Relaxed structures: Fd-3m ScNi2(100) on R-3m KLaO2(10-14)

5 cells of ScNi2(100) on 4 of KLaO2(10-14), with [031] along [4-40-1]; the film is strained by −1.8% and −3.1% in the plane and +2.7% along its normal. The learned potential PET-MAD placed the film on the substrate, for up to three pairs of terminations. DFT then relaxed up to 6 Å on each side of the interface, with the rest of the substrate held and the rest of the film rigid, and the same atoms of each slab alone.

The interface (28 K, 28 La, 70 Ni, 56 O and 35 Sc atoms), relaxed in r2SCAN+rVV10:
217
Lattice="7.4066 7.5034 0 -7.4066 7.5034 0 0 0 43.2" pbc="T T F"
K -3.699 4.115 6.906
K 0.004 4.115 6.906
K 3.707 4.115 6.906
K 0.004 11.619 6.906
O -5.557 6.309 7.001
O -1.853 6.309 7.001
O 1.85 6.309 7.001
O 5.553 6.309 7.001
La -0.001 0.26 7.066
La -3.704 7.763 7.066
La -0.001 7.763 7.066
La 3.703 7.763 7.066
O -1.853 1.926 7.251
O 1.851 1.926 7.251
O -1.853 9.43 7.251
O 1.851 9.43 7.251
O 0.002 0.546 9.401
O -3.701 8.05 9.401
O 0.002 8.05 9.401
O 3.705 8.05 9.401
La -1.855 2.17 9.607
La 1.849 2.17 9.607
La -1.855 9.673 9.607
La 1.848 9.673 9.607
K -5.553 5.883 9.668
K -1.85 5.883 9.668
K 1.853 5.883 9.668
K 5.556 5.883 9.668
O -0.001 3.742 9.848
O -3.704 11.245 9.848
O -0.001 11.245 9.848
O 3.702 11.245 9.848
O -1.852 2.35 12.082
O 1.852 2.35 12.082
O -1.852 9.854 12.082
O 1.852 9.853 12.082
K 0 0.193 12.277
La -3.703 3.944 12.277
La 0 3.944 12.277
La 3.703 3.944 12.277
K -3.703 7.696 12.277
K 0 7.696 12.277
K 3.703 7.696 12.277
La 0 11.448 12.277
O -1.852 5.538 12.473
O 1.852 5.538 12.473
O -1.852 13.042 12.473
O 1.852 13.042 12.473
O -3.703 4.178 14.717
O 0 4.178 14.717
O 3.703 4.178 14.717
O 0 11.681 14.717
K -1.852 2.02 14.912
K 1.852 2.02 14.912
La -5.555 5.772 14.912
La -1.852 5.772 14.912
La 1.852 5.772 14.912
La 5.555 5.772 14.912
K -1.852 9.524 14.912
K 1.852 9.524 14.912
O -3.703 7.366 15.108
O 0 7.366 15.108
O 3.703 7.366 15.108
O 0 14.87 15.108
O -5.555 6.005 17.352
O -1.852 6.005 17.352
O 1.852 6.005 17.352
O 5.555 6.005 17.352
La 0 0.096 17.548
K -3.703 3.848 17.548
K 0 3.848 17.548
K 3.703 3.848 17.548
La -3.703 7.6 17.548
La 0 7.6 17.548
La 3.703 7.6 17.548
K 0 11.351 17.548
O -5.555 9.194 17.743
O -1.852 9.194 17.743
O 1.852 9.194 17.743
O 5.555 9.194 17.743
O -0.007 0.319 19.996
K -1.808 5.641 19.954
O -3.769 7.815 19.971
O 0.057 7.81 19.978
O 3.723 7.811 19.995
K 1.816 13.111 19.953
La 1.815 1.893 20.24
La -1.831 1.975 20.166
La 1.913 9.393 20.172
K -1.863 13.068 20.24
K 1.946 5.63 20.256
La -1.889 9.276 20.294
O 3.676 11.027 20.26
O 0.113 3.53 20.37
O -0.073 10.852 20.438
O -3.703 10.881 20.68
O -1.881 2.419 22.428
O -1.825 5.501 22.434
O 1.743 12.688 22.387
La -3.606 4.109 22.644
K 0.163 7.387 22.635
K -0.001 14.781 22.717
La -0.172 3.977 22.848
K 4.15 7.497 22.846
O -1.919 9.254 22.848
O 2.128 9.642 22.789
La 0.158 11.165 22.791
K -4.074 7.318 22.914
O 1.539 2.065 23.045
O 1.996 5.396 23.133
La -3.763 11.079 23.152
O -1.736 12.592 23.189
Sc -1.768 8.654 24.791
Sc 2.459 9.577 24.804
Sc 0.913 1.792 25.041
Sc 1.902 5.89 25.087
Sc -1.333 12.705 25.18
Ni 0.07 4.183 25.993
Ni -2.092 5.08 26.01
Ni -6.521 6.741 26.027
Ni 3.699 7.814 26.032
Ni -0.352 10.067 25.968
Ni -2.807 10.526 26.042
Ni -4.369 5.888 26.069
Ni 5.976 7.522 26.099
Ni 1.151 8.345 26.109
Ni 2.438 3.544 26.16
Sc -1.97 2.504 26.486
Sc 1.261 11.655 26.843
Sc -4.394 8.389 26.865
Sc -0.41 6.79 26.994
Sc 4.07 5.511 27.204
Ni 0.135 0.655 27.743
Ni -3.611 4.305 27.69
Ni -1.982 8.9 27.706
Ni 2.954 9.553 27.651
Ni 0.864 2.788 27.764
Ni 1.504 5.046 27.802
Ni -2.846 6.564 27.774
Ni -1.38 11.213 27.795
Ni -0.636 13.441 27.785
Ni 2.273 7.276 27.869
Sc -1.075 4.52 28.601
Sc 4.957 7.871 28.632
Sc 0.476 9.261 28.619
Sc -5.446 6.286 28.659
Sc -3.999 10.655 28.727
Ni -0.624 2.084 29.537
Ni -1.379 7.343 29.535
Ni -3.565 8.116 29.516
Ni -5.82 8.832 29.534
Ni 4.501 10.311 29.48
Ni 2.313 11.094 29.486
Ni 0.109 11.887 29.528
Ni 3.033 5.819 29.596
Ni 0.805 6.551 29.566
Ni -2.114 12.635 29.568
Sc 1.18 3.977 30.416
Sc -3.223 5.458 30.379
Sc 2.674 8.458 30.392
Sc -1.722 9.977 30.402
Sc -0.282 14.478 30.412
Ni -1.385 3.593 31.279
Ni 3.8 4.343 31.284
Ni -0.644 5.844 31.284
Ni 4.541 6.594 31.279
Ni -5.088 7.345 31.284
Ni 0.097 8.095 31.279
Ni 5.281 8.846 31.284
Ni -4.347 9.596 31.279
Ni 0.837 10.346 31.284
Ni 1.578 12.597 31.279
Sc 0.467 1.716 32.162
Sc 1.948 6.218 32.162
Sc -2.495 7.719 32.162
Sc 3.43 10.721 32.162
Sc -1.014 12.221 32.162
Ni 2.326 3.589 33.017
Ni 0.09 4.345 33.015
Ni -2.118 5.09 33.017
Ni -4.353 5.845 33.015
Ni 6.016 7.346 33.015
Ni 3.808 8.091 33.017
Ni 1.572 8.847 33.015
Ni -0.636 9.592 33.017
Ni -2.872 10.348 33.015
Ni 0.845 14.094 33.017
Sc -1.754 2.466 33.94
Sc 4.171 5.467 33.94
Sc -0.273 6.968 33.94
Sc -4.717 8.469 33.94
Sc 1.209 11.47 33.94
Ni 0.097 0.585 34.709
Ni 0.838 2.844 34.708
Ni -3.606 4.345 34.708
Ni 1.578 5.087 34.709
Ni -2.866 6.588 34.709
Ni 2.32 7.346 34.708
Ni -2.124 8.847 34.708
Ni 3.059 9.589 34.709
Ni -1.385 11.09 34.709
Ni -0.643 13.349 34.708
Sc -1.01 4.714 35.796
Sc -5.454 6.214 35.796
Sc 4.915 7.715 35.796
Sc 0.471 9.216 35.796
Sc -3.973 10.716 35.796
Ni -0.663 2.096 36.346
Ni 3.088 5.834 36.34
Ni 0.818 6.598 36.346
Ni -1.356 7.335 36.34
Ni -3.626 8.098 36.346
Ni -5.8 8.836 36.34
Ni 4.569 10.336 36.34
Ni 2.299 11.1 36.346
Ni 0.125 11.837 36.34
Ni -2.144 12.601 36.346

The strained slab of Fd-3m ScNi2(100) alone (70 Ni and 35 Sc atoms), relaxed in r2SCAN+rVV10:
105
Lattice="7.4066 7.5034 0 -7.4066 7.5034 0 0 0 25.6" pbc="T T F"
Sc 0.48 1.722 7.229
Sc 1.961 6.224 7.229
Sc -2.483 7.725 7.229
Sc 3.442 10.726 7.229
Sc -1.002 12.227 7.229
Ni 2.378 3.595 8.068
Ni 0.062 4.352 8.067
Ni -2.066 5.096 8.068
Ni -4.382 5.852 8.067
Ni -6.509 6.596 8.068
Ni 5.988 7.353 8.067
Ni 3.86 8.097 8.068
Ni 1.543 8.854 8.067
Ni -0.584 9.598 8.068
Ni -2.9 10.354 8.067
Sc -1.742 2.473 9.029
Sc 4.183 5.474 9.029
Sc -0.261 6.975 9.029
Sc -4.705 8.476 9.029
Sc 1.22 11.477 9.029
Ni 0.103 0.602 9.748
Ni 0.856 2.843 9.748
Ni -3.588 4.343 9.748
Ni 1.584 5.104 9.748
Ni -2.86 6.605 9.748
Ni 2.337 7.345 9.748
Ni -2.107 8.845 9.748
Ni 3.065 9.606 9.748
Ni -1.379 11.107 9.748
Ni -0.626 13.347 9.748
Sc -1.003 4.724 10.691
Sc -5.447 6.225 10.691
Sc 4.923 7.726 10.691
Sc 0.479 9.226 10.691
Sc -3.965 10.727 10.691
Ni -0.624 2.098 11.542
Ni 3.063 5.849 11.541
Ni 0.857 6.6 11.542
Ni -1.381 7.35 11.541
Ni -3.587 8.101 11.542
Ni -5.825 8.85 11.541
Ni 4.544 10.351 11.541
Ni 2.339 11.102 11.542
Ni 0.101 11.852 11.541
Ni -2.105 12.603 11.542
Sc 1.22 3.975 12.421
Sc -3.224 5.475 12.421
Sc 2.701 8.477 12.421
Sc -1.743 9.977 12.421
Sc -0.262 14.479 12.421
Ni -1.373 3.6 13.285
Ni 3.812 4.351 13.29
Ni -0.632 5.851 13.29
Ni 4.553 6.602 13.285
Ni -5.076 7.352 13.29
Ni 0.109 8.102 13.285
Ni 5.293 8.853 13.29
Ni -4.335 9.603 13.285
Ni 0.849 10.354 13.29
Ni 1.59 12.604 13.285
Sc 0.479 1.724 14.167
Sc 1.961 6.226 14.167
Sc -2.483 7.726 14.167
Sc 3.442 10.728 14.167
Sc -1.002 12.229 14.167
Ni 2.338 3.596 15.022
Ni 0.103 4.352 15.021
Ni -2.105 5.097 15.022
Ni -4.341 5.853 15.021
Ni 6.028 7.353 15.021
Ni 3.82 8.098 15.022
Ni 1.584 8.854 15.021
Ni -0.624 9.599 15.022
Ni -2.86 10.355 15.021
Ni 0.857 14.101 15.022
Sc -1.742 2.473 15.945
Sc 4.183 5.474 15.945
Sc -0.261 6.975 15.945
Sc -4.705 8.476 15.945
Sc 1.221 11.477 15.945
Ni 0.109 0.593 16.714
Ni 0.85 2.851 16.713
Ni -3.593 4.352 16.713
Ni 1.59 5.095 16.714
Ni -2.854 6.595 16.714
Ni 2.332 7.353 16.713
Ni -2.112 8.854 16.713
Ni 3.071 9.597 16.714
Ni -1.373 11.097 16.714
Ni -0.631 13.356 16.713
Sc -0.998 4.721 17.802
Sc -5.442 6.221 17.802
Sc 4.927 7.722 17.802
Sc 0.483 9.223 17.802
Sc -3.961 10.723 17.802
Ni 3.1 5.841 18.345
Ni -1.344 7.342 18.345
Ni -5.788 8.843 18.345
Ni 4.581 10.344 18.345
Ni 0.137 11.844 18.345
Ni -0.651 2.103 18.351
Ni 0.83 6.605 18.351
Ni -3.614 8.106 18.351
Ni 2.312 11.107 18.351
Ni -2.132 12.608 18.351

The interface (28 K, 28 La, 70 Ni, 56 O and 35 Sc atoms), relaxed in r2SCAN+rVV10:
217
Lattice="7.4066 7.5034 0 -7.4066 7.5034 0 0 0 43.2" pbc="T T F"
K -3.699 4.115 6.866
K 0.004 4.115 6.866
K 3.707 4.115 6.866
K 0.004 11.619 6.866
La -0.001 0.26 7.026
O -5.557 6.309 6.961
O -1.853 6.309 6.961
O 1.85 6.309 6.961
O 5.553 6.309 6.961
La -3.704 7.763 7.026
La -0.001 7.763 7.026
La 3.703 7.763 7.026
O -1.853 1.926 7.211
O 1.851 1.926 7.211
O -1.853 9.43 7.211
O 1.851 9.43 7.211
O 0.002 0.546 9.361
O -3.701 8.05 9.361
O 0.002 8.05 9.361
O 3.705 8.05 9.361
La -1.855 2.17 9.566
La 1.849 2.17 9.566
K -5.553 5.883 9.627
K -1.85 5.883 9.627
K 1.853 5.883 9.627
K 5.556 5.883 9.627
La -1.855 9.673 9.566
La 1.848 9.673 9.566
O -0.001 3.742 9.807
O -3.704 11.245 9.807
O -0.001 11.245 9.807
O 3.702 11.245 9.807
O -1.852 2.35 12.041
O 1.852 2.35 12.041
O -1.852 9.854 12.041
O 1.852 9.853 12.041
K 0 0.193 12.237
La -3.703 3.944 12.237
La 0 3.944 12.237
La 3.703 3.944 12.237
K -3.703 7.696 12.237
K 0 7.696 12.237
K 3.703 7.696 12.237
La 0 11.448 12.237
O -1.852 5.538 12.432
O 1.852 5.538 12.432
O -1.852 13.042 12.432
O 1.852 13.042 12.432
O -3.703 4.178 14.677
O 0 4.178 14.677
O 3.703 4.178 14.677
O 0 11.681 14.677
K -1.852 2.02 14.872
K 1.852 2.02 14.872
La -5.555 5.772 14.872
La -1.852 5.772 14.872
La 1.852 5.772 14.872
La 5.555 5.772 14.872
K -1.852 9.524 14.872
K 1.852 9.524 14.872
O -3.703 7.366 15.068
O 0 7.366 15.068
O 3.703 7.366 15.068
O 0 14.87 15.068
O -5.555 6.005 17.312
O -1.852 6.005 17.312
O 1.852 6.005 17.312
O 5.555 6.005 17.312
La 0 0.096 17.508
K -3.703 3.848 17.508
K 0 3.848 17.508
K 3.703 3.848 17.508
La -3.703 7.6 17.508
La 0 7.6 17.508
La 3.703 7.6 17.508
K 0 11.351 17.508
O -5.555 9.194 17.703
O -1.852 9.194 17.703
O 1.852 9.194 17.703
O 5.555 9.194 17.703
O -0.003 0.334 19.89
O -3.667 7.818 19.928
K -1.82 13.102 19.948
La 1.844 1.964 20.035
O 0.035 7.822 19.971
O 3.646 7.832 19.964
K 1.774 5.63 20.11
K -5.508 5.617 20.193
K -1.817 5.623 20.222
La -1.807 9.414 20.166
La 1.847 9.417 20.191
La 5.525 9.366 20.23
O -3.659 11.031 20.22
O -0.104 3.445 20.449
O 0.106 10.961 20.447
O 3.698 10.971 20.614
O 1.978 2.149 22.319
O -1.839 12.749 22.433
K -0.052 14.696 22.396
La 3.762 3.842 22.569
K -3.91 7.689 22.62
O -1.851 9.597 22.604
O 1.764 5.174 22.739
K -0.042 7.278 22.767
K 3.474 7.26 22.776
O 5.555 9.318 22.793
La 0.198 3.378 22.948
La -0.137 11.38 23.026
La -3.584 3.891 23.087
O 1.904 12.884 23.117
O 1.622 9.515 23.361
O -1.642 5.211 23.469
Ni -1.933 9.192 24.526
Ni 1.836 5.285 24.651
Ni -2.625 6.593 24.771
Sc 5.505 8.681 24.762
Ni 3.099 9.593 24.781
Ni 0.59 0.756 24.952
Sc -5.397 6.037 25.05
Sc 0.741 9.227 25.291
Sc -0.811 5.106 25.408
Sc -3.808 10.848 25.674
Ni -0.313 2.536 26.245
Ni -2.658 3.116 26.268
Ni 3.305 6.011 26.333
Ni 1.152 6.811 26.33
Ni -1.13 7.674 26.298
Ni -3.38 8.269 26.266
Ni 2.571 11.301 26.334
Ni 0.287 11.938 26.278
Ni -1.831 12.751 26.312
Ni -5.586 9.189 26.511
Sc -0.101 14.691 27.044
Sc 3.143 8.597 27.118
Sc -3.12 5.74 27.162
Sc -1.432 10.161 27.163
Sc 1.4 4.253 27.26
Ni -1.197 3.894 28.013
Ni -0.415 6.123 28.038
Ni 4.847 6.811 28.007
Ni -4.856 7.567 28.05
Ni 0.406 8.323 28.037
Ni 5.617 9.115 27.995
Ni 1.128 10.54 28.025
Ni 1.758 12.832 27.995
Ni 4.094 4.571 28.054
Ni -4.013 9.802 28.107
Sc 0.723 1.926 28.937
Sc 2.233 6.477 28.946
Sc -2.228 7.947 28.93
Sc 3.675 10.945 28.913
Sc -0.747 12.456 28.915
Ni 2.592 3.833 29.8
Ni 0.354 4.585 29.786
Ni -1.867 5.338 29.793
Ni -4.108 6.06 29.788
Ni -6.317 6.818 29.784
Ni 6.286 7.587 29.786
Ni 4.086 8.346 29.761
Ni 1.848 9.08 29.794
Ni -0.366 9.828 29.79
Ni -2.587 10.594 29.824
Sc -1.486 2.704 30.678
Sc 4.439 5.706 30.678
Sc -0.005 7.207 30.678
Sc -4.449 8.707 30.678
Sc 1.477 11.709 30.678
Ni 0.367 0.832 31.536
Ni 1.104 3.076 31.535
Ni -3.34 4.577 31.535
Ni 1.849 5.334 31.536
Ni -2.595 6.835 31.536
Ni 2.585 7.578 31.535
Ni -1.859 9.079 31.535
Ni 3.33 9.836 31.536
Ni -1.114 11.337 31.536
Ni -0.377 13.581 31.535
Sc -0.761 4.96 32.396
Sc -5.205 6.46 32.396
Sc 5.165 7.961 32.396
Sc 0.72 9.462 32.396
Sc -3.723 10.962 32.396
Ni -0.37 2.326 33.299
Ni -2.587 3.08 33.293
Ni 3.338 6.081 33.293
Ni 1.112 6.828 33.299
Ni -1.106 7.582 33.293
Ni -3.332 8.329 33.299
Ni -5.55 9.083 33.293
Ni 2.593 11.33 33.299
Ni 0.375 12.084 33.293
Ni -1.851 12.831 33.299
Sc 1.426 4.219 34.118
Sc -3.018 5.719 34.118
Sc 2.907 8.721 34.118
Sc -1.537 10.221 34.118
Sc -0.055 14.723 34.118
Ni -1.111 3.849 35.008
Ni 4.052 4.562 35.001
Ni -0.392 6.062 35.001
Ni 4.814 6.85 35.008
Ni -4.836 7.563 35.001
Ni 0.37 8.351 35.008
Ni 5.533 9.064 35.001
Ni -4.074 9.852 35.008
Ni 1.089 10.564 35.001
Ni 1.852 12.853 35.008
Sc 0.636 1.979 35.935
Sc 2.117 6.481 35.935
Sc -2.327 7.982 35.935
Sc 3.599 10.983 35.935
Sc -0.845 12.484 35.935
Ni 2.24 3.939 36.384
Ni -2.204 5.44 36.384
Ni -6.648 6.941 36.384
Ni 3.721 8.441 36.384
Ni -0.723 9.942 36.384

The strained slab of Fd-3m ScNi2(100) alone (70 Ni and 35 Sc atoms), relaxed in r2SCAN+rVV10:
105
Lattice="7.4066 7.5034 0 -7.4066 7.5034 0 0 0 25.6" pbc="T T F"
Ni -2.631 6.73 7.012
Ni -1.824 9.142 7.014
Ni 0.273 0.513 7.135
Ni 1.732 5.043 7.118
Ni 3.258 9.558 7.115
Sc -0.809 4.862 7.522
Sc -5.194 6.354 7.522
Sc 5.135 7.815 7.526
Sc 0.728 9.396 7.533
Sc -3.726 10.889 7.54
Ni -0.352 2.335 8.489
Ni -2.617 3.113 8.511
Ni 3.333 6.07 8.48
Ni 1.17 6.829 8.525
Ni -1.105 7.559 8.55
Ni -5.596 9.102 8.523
Ni 2.612 11.345 8.481
Ni 0.325 12.066 8.517
Ni -1.801 12.792 8.516
Ni -3.342 8.309 8.55
Sc 1.458 4.162 9.396
Sc -2.968 5.699 9.388
Sc 2.959 8.667 9.4
Sc -1.483 10.183 9.385
Sc -0.007 14.678 9.412
Ni -1.119 3.827 10.21
Ni 4.084 4.566 10.187
Ni -0.341 6.071 10.224
Ni 4.819 6.814 10.197
Ni -4.831 7.584 10.226
Ni 0.38 8.319 10.226
Ni 5.561 9.082 10.19
Ni -4.085 9.823 10.225
Ni 1.122 10.574 10.189
Ni 1.84 12.825 10.194
Sc 0.732 1.94 11.139
Sc 2.229 6.431 11.133
Sc -2.221 7.947 11.145
Sc 3.7 10.951 11.127
Sc -0.745 12.437 11.13
Ni 2.602 3.828 11.975
Ni 0.363 4.571 11.988
Ni -1.845 5.327 11.973
Ni -4.082 6.076 11.975
Ni -6.294 6.817 11.981
Ni 6.288 7.579 11.979
Ni 4.083 8.326 11.967
Ni 1.85 9.085 11.982
Ni -0.361 9.829 11.973
Ni -2.595 10.581 11.978
Sc -1.479 2.701 12.864
Sc 4.447 5.702 12.864
Sc 0.003 7.203 12.864
Sc -4.441 8.704 12.864
Sc 1.484 11.705 12.864
Ni 0.375 0.829 13.722
Ni 1.111 3.072 13.721
Ni -3.333 4.573 13.721
Ni 1.856 5.331 13.722
Ni -2.588 6.832 13.722
Ni 2.592 7.574 13.721
Ni -1.852 9.075 13.721
Ni 3.337 9.833 13.722
Ni -1.107 11.334 13.722
Ni -0.37 13.577 13.721
Sc -0.754 4.956 14.582
Sc -5.197 6.457 14.582
Sc 5.172 7.957 14.582
Sc 0.728 9.458 14.582
Sc -3.716 10.959 14.582
Ni -0.362 2.323 15.485
Ni -2.58 3.076 15.479
Ni 3.345 6.078 15.479
Ni 1.119 6.825 15.485
Ni -1.099 7.579 15.479
Ni -3.325 8.325 15.485
Ni -5.543 9.079 15.479
Ni 2.6 11.327 15.485
Ni 0.382 12.081 15.479
Ni -1.844 12.828 15.485
Sc 1.433 4.215 16.304
Sc -3.011 5.716 16.304
Sc 2.914 8.717 16.304
Sc -1.53 10.218 16.304
Sc -0.048 14.72 16.304
Ni -1.104 3.845 17.194
Ni 4.059 4.558 17.187
Ni -0.385 6.059 17.187
Ni 4.822 6.847 17.194
Ni -4.829 7.56 17.187
Ni 0.378 8.347 17.194
Ni 5.54 9.06 17.187
Ni -4.066 9.848 17.194
Ni 1.096 10.561 17.187
Ni 1.859 12.85 17.194
Sc 0.643 1.976 18.121
Sc 2.124 6.478 18.121
Sc -2.319 7.979 18.121
Sc 3.606 10.98 18.121
Sc -0.838 12.48 18.121
Ni 2.247 3.936 18.57
Ni -2.197 5.436 18.57
Ni -6.641 6.937 18.57
Ni 3.728 8.438 18.57
Ni -0.716 9.938 18.57

The interface (28 K, 28 La, 70 Ni, 56 O and 35 Sc atoms), relaxed in r2SCAN+rVV10:
217
Lattice="7.4066 7.5034 0 -7.4066 7.5034 0 0 0 43.2" pbc="T T F"
K -3.699 4.115 6.798
K 0.004 4.115 6.798
K 3.707 4.115 6.798
K 0.004 11.619 6.798
O -5.557 6.309 6.893
O -1.853 6.309 6.893
O 1.85 6.309 6.893
O 5.553 6.309 6.893
La -0.001 0.26 6.958
La -3.704 7.763 6.958
La -0.001 7.763 6.958
La 3.703 7.763 6.958
O -1.853 1.926 7.143
O 1.851 1.926 7.143
O -1.853 9.43 7.143
O 1.851 9.43 7.143
O 0.002 0.546 9.293
O -3.701 8.05 9.293
O 0.002 8.05 9.293
O 3.705 8.05 9.293
La -1.855 2.17 9.498
La 1.849 2.17 9.498
La -1.855 9.673 9.498
La 1.848 9.673 9.498
K -5.553 5.883 9.559
K -1.85 5.883 9.559
K 1.853 5.883 9.559
K 5.556 5.883 9.559
O -0.001 3.742 9.739
O -3.704 11.245 9.739
O -0.001 11.245 9.739
O 3.702 11.245 9.739
O -1.852 2.35 11.973
O 1.852 2.35 11.973
O -1.852 9.854 11.973
O 1.852 9.853 11.973
K 0 0.193 12.169
La -3.703 3.944 12.169
La 0 3.944 12.169
La 3.703 3.944 12.169
K -3.703 7.696 12.169
K 0 7.696 12.169
K 3.703 7.696 12.169
La 0 11.448 12.169
O -1.852 5.538 12.364
O 1.852 5.538 12.364
O -1.852 13.042 12.364
O 1.852 13.042 12.364
O -3.703 4.178 14.609
O 0 4.178 14.609
O 3.703 4.178 14.609
O 0 11.681 14.609
K -1.852 2.02 14.804
K 1.852 2.02 14.804
La -5.555 5.772 14.804
La -1.852 5.772 14.804
La 1.852 5.772 14.804
La 5.555 5.772 14.804
K -1.852 9.524 14.804
K 1.852 9.524 14.804
O -3.703 7.366 14.999
O 0 7.366 14.999
O 3.703 7.366 14.999
O 0 14.87 14.999
O -5.555 6.005 17.244
O -1.852 6.005 17.244
O 1.852 6.005 17.244
O 5.555 6.005 17.244
La 0 0.096 17.439
K -3.703 3.848 17.439
K 0 3.848 17.439
K 3.703 3.848 17.439
La -3.703 7.6 17.439
La 0 7.6 17.439
La 3.703 7.6 17.439
K 0 11.351 17.439
O -5.555 9.194 17.635
O -1.852 9.194 17.635
O 1.852 9.194 17.635
O 5.555 9.194 17.635
O -0.021 0.293 19.885
O -3.691 7.8 19.879
O 0.016 7.862 19.873
O 3.694 7.864 19.876
K 1.833 5.634 19.95
La 1.839 1.902 20.064
La -1.863 1.958 20.095
K -5.536 5.672 20.071
K 5.538 5.688 20.142
La -1.842 9.442 20.053
La 1.86 9.47 20.114
K -1.867 5.669 20.192
O -3.682 11.006 20.246
O -0.03 3.519 20.287
O 0.01 11.108 20.484
O 3.694 11.086 20.514
O 1.842 2.082 22.393
O -1.829 2.16 22.446
O -1.825 9.632 22.384
O 1.851 9.655 22.449
O 1.861 5.195 22.45
La 0.083 3.748 22.744
La 3.591 3.667 22.672
K 0.084 7.372 22.713
K 3.498 7.363 22.72
K 7.292 7.587 22.765
K -3.455 7.543 22.873
La -0.08 10.99 22.916
La 3.795 10.994 22.992
O -1.883 5.213 23.115
O -1.932 12.722 23.33
O 1.938 12.556 24.213
Ni -1.771 5.254 25.057
Sc 5.141 5.442 25.259
Ni -4.037 5.925 25.419
Ni -6.213 6.654 25.415
Ni 1.946 8.969 25.417
Ni 2.73 3.767 25.538
Ni 4.232 8.233 25.524
Ni -0.246 9.666 25.53
Ni -2.525 10.366 25.504
Ni 0.415 4.489 25.599
Ni 6.417 7.584 25.59
Sc 1.609 11.572 25.969
Sc -1.364 2.613 26.133
Sc 0.07 7.074 26.141
Sc -4.409 8.622 26.118
Ni -3.094 4.458 27.034
Ni -2.464 6.701 26.993
Ni 0.584 0.688 27.134
Ni 2.681 7.488 27.112
Ni 3.444 9.745 27.088
Ni -0.961 11.235 27.103
Ni -0.221 13.464 27.145
Ni 1.253 2.981 27.168
Ni 1.978 5.255 27.16
Ni -1.725 8.966 27.175
Sc -3.505 11.018 27.822
Sc -5.031 6.31 27.884
Sc 5.26 7.691 27.852
Sc 0.89 9.352 27.919
Sc -0.618 4.841 27.952
Ni -0.242 2.172 28.827
Ni -2.457 2.946 28.809
Ni 1.243 6.735 28.848
Ni -1 7.427 28.825
Ni -3.216 8.186 28.803
Ni 2.761 11.255 28.8
Ni 0.508 11.957 28.837
Ni 3.441 6.001 28.891
Ni -5.406 8.986 28.862
Ni -1.686 12.708 28.881
Sc 1.637 4.072 29.707
Sc -2.83 5.59 29.707
Sc 3.115 8.607 29.702
Sc -1.364 10.08 29.699
Sc 0.143 14.605 29.699
Ni -0.97 3.71 30.572
Ni 4.211 4.467 30.585
Ni -0.229 5.963 30.586
Ni 4.961 6.714 30.592
Ni -4.671 7.463 30.58
Ni 0.493 8.223 30.577
Ni 5.688 8.966 30.573
Ni -3.912 9.711 30.57
Ni 1.266 10.462 30.564
Ni 1.995 12.717 30.573
Sc 0.883 1.837 31.437
Sc 2.364 6.339 31.437
Sc -2.08 7.84 31.437
Sc 3.846 10.841 31.437
Sc -0.598 12.342 31.437
Ni 2.729 3.713 32.332
Ni 0.518 4.463 32.332
Ni -1.715 5.214 32.332
Ni -3.926 5.964 32.332
Ni -6.159 6.715 32.332
Ni 6.443 7.465 32.332
Ni 4.211 8.216 32.332
Ni 1.999 8.965 32.332
Ni -0.233 9.716 32.332
Ni -2.445 10.466 32.332
Sc -1.338 2.588 33.161
Sc 4.588 5.59 33.161
Sc 0.144 7.09 33.161
Sc -4.3 8.591 33.161
Sc 1.625 11.592 33.161
Ni 0.516 0.708 34.109
Ni 1.249 2.964 34.109
Ni -3.195 4.465 34.109
Ni 1.997 5.21 34.109
Ni -2.447 6.711 34.109
Ni 2.73 7.466 34.109
Ni -1.714 8.967 34.109
Ni 3.479 9.712 34.109
Ni -0.965 11.213 34.109
Ni -0.232 13.469 34.109
Sc -0.595 4.837 34.836
Sc -5.039 6.338 34.836
Sc 5.331 7.838 34.836
Sc 0.887 9.339 34.836
Sc -3.557 10.84 34.836
Ni -0.268 2.215 35.792
Ni -2.407 2.961 35.787
Ni 3.518 5.963 35.787
Ni 1.214 6.717 35.792
Ni -0.926 7.463 35.787
Ni -3.23 8.217 35.792
Ni -5.37 8.964 35.787
Ni 2.695 11.219 35.792
Ni 0.555 11.966 35.787
Ni -1.749 12.719 35.792
Sc 1.628 4.086 36.629
Sc -2.816 5.587 36.629
Sc 3.109 8.588 36.629
Sc -1.335 10.089 36.629
Sc 0.147 14.591 36.629
